Relaxed structures: Pm-3n Nb3Te(110) on C2/c Ta2O5(100)

2 cells of Nb3Te(110) on 3 of Ta2O5(100), with [001] along [001]; the film is strained by +4.9% and −2.3% in the plane and −0.1% along its normal. The learned potential PET-MAD placed the film on the substrate, for up to three pairs of terminations. DFT then relaxed up to 6 Å on each side of the interface, with the rest of the substrate held and the rest of the film rigid, and the same atoms of each slab alone.

The interface (48 Nb, 90 O, 36 Ta and 16 Te atoms), relaxed in r2SCAN+rVV10:
190
Lattice="0 5.5109 0 -14.5134 0 0 0 0 46.08" pbc="T T F"
O -9.824 2.388 6.823
O -4.986 2.388 6.823
O -0.148 2.388 6.823
O -14.376 5.141 6.825
O -9.538 5.141 6.825
O -4.7 5.141 6.825
Ta -10.759 0.892 7.63
Ta -5.921 0.892 7.63
Ta -1.083 0.892 7.63
O -12.244 2.119 7.637
O -7.406 2.119 7.637
O -2.568 2.119 7.637
Ta -13.44 3.646 7.632
Ta -8.602 3.646 7.632
Ta -3.764 3.646 7.632
O -11.958 4.876 7.636
O -7.12 4.876 7.636
O -2.282 4.876 7.636
O -10.171 0.986 9.425
O -5.333 0.986 9.425
O -0.495 0.986 9.425
O -14.022 3.737 9.428
O -9.184 3.737 9.428
O -4.346 3.737 9.428
O -12.374 0.108 10.765
O -7.536 0.108 10.765
O -2.699 0.108 10.765
O -11.815 2.864 10.765
O -6.977 2.864 10.765
O -2.139 2.864 10.765
Ta -10.869 1.339 11.159
Ta -6.031 1.339 11.159
Ta -1.193 1.339 11.159
Ta -13.318 4.095 11.16
Ta -8.48 4.095 11.16
Ta -3.643 4.095 11.16
O -14.166 2.291 11.974
O -9.328 2.291 11.974
O -4.49 2.291 11.974
O -10.023 5.046 11.974
O -5.186 5.046 11.974
O -0.348 5.046 11.974
O -11.747 1.221 13.078
O -6.909 1.221 13.078
O -2.071 1.221 13.078
O -12.442 3.976 13.078
O -7.604 3.976 13.078
O -2.767 3.976 13.078
Ta -13.282 2.188 13.895
Ta -8.444 2.188 13.895
Ta -3.607 2.188 13.895
Ta -10.907 4.943 13.895
Ta -6.069 4.943 13.895
Ta -1.231 4.943 13.895
O -14.24 0.659 14.28
O -9.402 0.659 14.28
O -4.565 0.659 14.28
O -9.949 3.414 14.28
O -5.111 3.414 14.28
O -0.273 3.414 14.28
O -12.554 2.548 15.626
O -7.716 2.548 15.626
O -2.879 2.548 15.626
O -11.635 5.304 15.626
O -6.797 5.304 15.626
O -1.959 5.304 15.626
O -9.949 1.682 16.971
O -5.111 1.682 16.971
O -0.273 1.682 16.971
O -14.24 4.437 16.971
O -9.402 4.437 16.971
O -4.565 4.437 16.971
Ta -10.907 0.153 17.356
Ta -6.069 0.153 17.356
Ta -1.231 0.153 17.356
Ta -13.282 2.908 17.356
Ta -8.444 2.908 17.356
Ta -3.607 2.908 17.356
O -12.442 1.12 18.173
O -7.604 1.12 18.173
O -2.767 1.12 18.173
O -11.747 3.876 18.173
O -6.909 3.876 18.173
O -2.071 3.876 18.173
O -5.104 0.017 19.2
O -4.571 2.772 19.2
O -14.236 2.728 19.304
O -9.383 2.753 19.254
O -9.953 5.483 19.304
O -0.293 5.508 19.254
Ta -3.653 1.031 20.01
Ta -6.023 3.787 20.01
Ta -8.557 1.062 20.094
Ta -1.118 3.818 20.094
Ta -13.339 1.032 20.227
Ta -10.849 3.787 20.227
O -11.952 2.327 20.629
O -7.209 2.518 20.6
O -12.237 5.082 20.629
O -2.466 5.273 20.6
O -2.506 2.574 20.702
O -7.169 5.33 20.702
O -4.732 1.33 21.602
O -4.943 4.085 21.602
O -9.336 1.356 21.739
O -0.34 4.111 21.739
O -14.386 1.098 21.791
O -9.802 3.853 21.791
Ta -6.061 0.077 22.655
Ta -3.614 2.833 22.655
Ta -8.592 2.744 23.011
Ta -1.082 5.5 23.011
O -2.421 1.404 23.097
O -7.106 1.523 23.079
O -7.253 4.159 23.096
O -2.568 4.278 23.08
O -4.924 0.328 24.141
O -12.103 1.177 24.082
O -4.75 3.083 24.142
O -12.084 3.932 24.082
O -0.332 1.034 24.524
O -9.296 1.354 24.45
O -9.341 3.789 24.524
O -0.377 4.109 24.45
Ta -13.573 2.579 24.6
Ta -10.614 5.334 24.6
Nb -10.942 2.534 25.41
Nb -13.244 5.289 25.41
Nb -3.969 1.71 25.549
Nb -5.703 4.466 25.55
Nb -8.394 1.036 26.454
Nb -1.248 1.148 26.469
Nb -1.278 3.792 26.455
Nb -8.425 3.904 26.469
Nb -12.992 2.503 27.271
Nb -11.194 5.259 27.271
Nb -5.728 2.21 27.38
Nb -3.945 4.966 27.381
Te -3.064 2.298 28.302
Te -10.274 2.435 28.266
Te -6.608 5.053 28.302
Te -13.912 5.191 28.266
Nb -7.558 2.356 29.212
Nb -0.304 2.421 29.168
Nb -2.114 5.112 29.212
Nb -9.368 5.177 29.168
Nb -12.087 1.032 30.119
Nb -12.098 3.788 30.118
Nb -4.848 0.936 30.156
Nb -4.824 3.691 30.155
Nb -9.385 2.374 31.049
Nb -2.128 2.374 31.049
Nb -7.544 5.132 31.048
Nb -0.288 5.132 31.048
Te -13.908 2.375 31.976
Te -6.652 2.375 31.976
Te -10.277 5.13 31.977
Te -3.02 5.13 31.977
Nb -11.174 2.377 32.903
Nb -3.917 2.377 32.903
Nb -13.013 5.13 32.904
Nb -5.756 5.13 32.904
Nb -8.464 0.999 33.83
Nb -1.207 0.999 33.83
Nb -8.463 3.755 33.832
Nb -1.207 3.755 33.832
Nb -13.019 2.376 34.77
Nb -5.762 2.376 34.77
Nb -11.168 5.132 34.767
Nb -3.911 5.132 34.767
Te -10.287 2.379 35.661
Te -3.03 2.379 35.661
Te -13.898 5.132 35.663
Te -6.642 5.132 35.663
Nb -7.604 2.376 36.622
Nb -0.347 2.376 36.622
Nb -9.325 5.135 36.623
Nb -2.068 5.135 36.623
Nb -12.09 0.999 37.453
Nb -4.833 0.999 37.453
Nb -12.094 3.754 37.453
Nb -4.837 3.754 37.453
Nb -9.498 2.369 38.409
Nb -2.241 2.369 38.409
Nb -7.43 5.133 38.408
Nb -0.173 5.133 38.408
Te -13.899 2.369 39.353
Te -6.643 2.369 39.353
Te -10.285 5.121 39.354
Te -3.029 5.121 39.354

The strained slab of Pm-3n Nb3Te(110) alone (48 Nb and 16 Te atoms), relaxed in r2SCAN+rVV10:
64
Lattice="0 5.5109 0 -14.5134 0 0 0 0 26.88" pbc="T T F"
Nb -10.923 2.269 6.599
Nb -3.666 2.259 6.599
Nb -13.26 5.028 6.598
Nb -6.004 5.042 6.598
Nb -8.455 0.971 7.51
Nb -1.2 0.972 7.51
Nb -8.47 3.726 7.507
Nb -1.212 3.728 7.506
Nb -12.946 2.345 8.108
Nb -5.689 2.344 8.107
Nb -11.236 5.098 8.108
Nb -3.979 5.099 8.109
Te -10.295 2.338 9.271
Te -3.038 2.342 9.271
Te -13.887 5.092 9.27
Te -6.63 5.09 9.271
Nb -7.512 2.334 10.115
Nb -0.256 2.336 10.115
Nb -9.413 5.09 10.115
Nb -2.156 5.093 10.115
Nb -12.092 0.957 11.063
Nb -4.835 0.958 11.062
Nb -12.09 3.713 11.063
Nb -4.833 3.713 11.064
Nb -9.383 2.336 11.988
Nb -2.126 2.336 11.988
Nb -7.543 5.093 11.986
Nb -0.286 5.093 11.986
Te -13.906 2.337 12.914
Te -6.65 2.337 12.914
Te -10.275 5.092 12.915
Te -3.019 5.092 12.915
Nb -11.172 2.339 13.841
Nb -3.915 2.339 13.841
Nb -13.011 5.091 13.842
Nb -5.754 5.091 13.842
Nb -8.462 0.961 14.768
Nb -1.205 0.961 14.768
Nb -8.462 3.716 14.77
Nb -1.205 3.716 14.77
Nb -13.017 2.337 15.708
Nb -5.761 2.337 15.708
Nb -11.166 5.093 15.706
Nb -3.909 5.093 15.706
Te -10.285 2.34 16.599
Te -3.028 2.34 16.599
Te -13.896 5.093 16.601
Te -6.64 5.093 16.601
Nb -7.602 2.337 17.56
Nb -0.345 2.337 17.56
Nb -9.323 5.096 17.561
Nb -2.066 5.096 17.561
Nb -12.088 0.96 18.392
Nb -4.831 0.96 18.392
Nb -12.092 3.716 18.391
Nb -4.835 3.716 18.391
Nb -9.496 2.331 19.347
Nb -2.239 2.331 19.347
Nb -7.428 5.094 19.346
Nb -0.171 5.094 19.346
Te -13.898 2.33 20.292
Te -6.641 2.33 20.292
Te -10.283 5.083 20.292
Te -3.027 5.083 20.292
